Relaxed point defects in SrTaO3 (Pm-3m)

Each is one defect in a periodic cell, named by the atoms that it adds and removes. Nearby atoms may have rearranged, and its site needn't be the most stable one. Unless it was free, the lattice is the bulk crystal's, which may come from another functional.

One interstitial Kr atom (KrO48Sr16Ta16), relaxed in r2SCAN with the lattice free:
81
Lattice="-8.0877 -0.0014 -8.109 -0.0013 -8.1165 -8.109 -16.1781 -16.2358 -16.218" pbc="T T T"
O -22.283 -21.796 -28.393
Sr -20.252 -20.308 -28.393
O -20.204 -22.33 -26.434
Ta -22.244 -18.291 -26.34
O -20.235 -18.292 -26.256
Ta -18.225 -18.291 -26.342
O -18.115 -18.286 -24.338
Sr -24.242 -16.249 -24.327
O -22.232 -16.233 -22.82
O -16.187 -22.337 -22.359
O -20.21 -18.274 -22.388
O -18.189 -20.297 -22.326
Ta -18.179 -18.289 -22.332
O -18.133 -16.24 -22.342
O -16.166 -18.276 -22.237
O -20.203 -14.214 -22.243
Sr -16.176 -20.297 -20.284
O -14.071 -18.264 -20.284
Sr -19.537 -16.207 -20.284
Sr -16.029 -16.242 -20.284
Sr -12.288 -16.228 -20.284
O -18.053 -14.2 -20.284
O -14.214 -14.215 -20.284
O -16.166 -18.276 -18.331
O -14.146 -16.235 -18.262
O -12.142 -14.178 -18.302
O -18.191 -12.181 -18.256
O -18.133 -16.24 -18.226
O -10.193 -16.236 -18.223
Ta -18.172 -14.188 -18.235
O -16.162 -14.199 -18.171
Ta -14.153 -14.182 -18.232
Ta -10.129 -14.187 -18.235
O -14.171 -12.19 -18.185
Ta -14.158 -10.16 -18.245
O -12.121 -10.156 -18.18
Sr -12.147 -16.23 -16.221
O -10.169 -14.19 -16.228
O -14.085 -14.119 -16.24
Sr -16.146 -12.188 -16.226
Sr -12.163 -12.174 -16.232
O -14.25 -10.225 -16.217
O -10.025 -10.168 -16.229
O -8.074 -14.197 -14.288
O -14.154 -12.167 -14.295
O -12.146 -10.174 -14.312
Ta -14.15 -14.195 -14.213
Ta -10.085 -14.187 -14.223
O -10.103 -12.18 -14.203
Ta -14.155 -10.174 -14.228
Ta -10.136 -10.173 -14.226
O -14.145 -8.118 -14.197
O -10.192 -8.119 -14.236
O -12.141 -6.062 -14.157
O -8.105 -10.132 -14.118
Sr -8.043 -12.16 -12.175
O -5.999 -10.63 -12.175
O -10.275 -10.164 -12.175
Sr -8.797 -8.163 -12.175
Kr -6.083 -8.097 -12.175
O -10.123 -6.058 -12.175
O -8.105 -10.132 -10.232
O -8.097 -6.102 -10.1
Ta -6.061 -6.077 -10.136
O -10.099 -4.063 -10.132
O -6.065 -4.049 -10.054
Ta -10.089 -2.055 -10.127
O -6.056 -8.113 -9.639
Sr -8.066 -8.129 -8.131
Sr -4.058 -8.112 -8.128
O -2.08 -6.072 -8.122
O -5.996 -6.001 -8.11
Sr -8.057 -4.07 -8.124
Sr -4.074 -4.056 -8.117
O -6.161 -2.107 -8.132
O -6.082 -4.072 -6.164
Ta -6.064 -6.064 -6.118
Ta -2.04 -6.069 -6.114
Ta -6.069 -2.042 -6.105
Sr -4.04 -4.059 -4.066
O -2.037 -2.07 -4.066
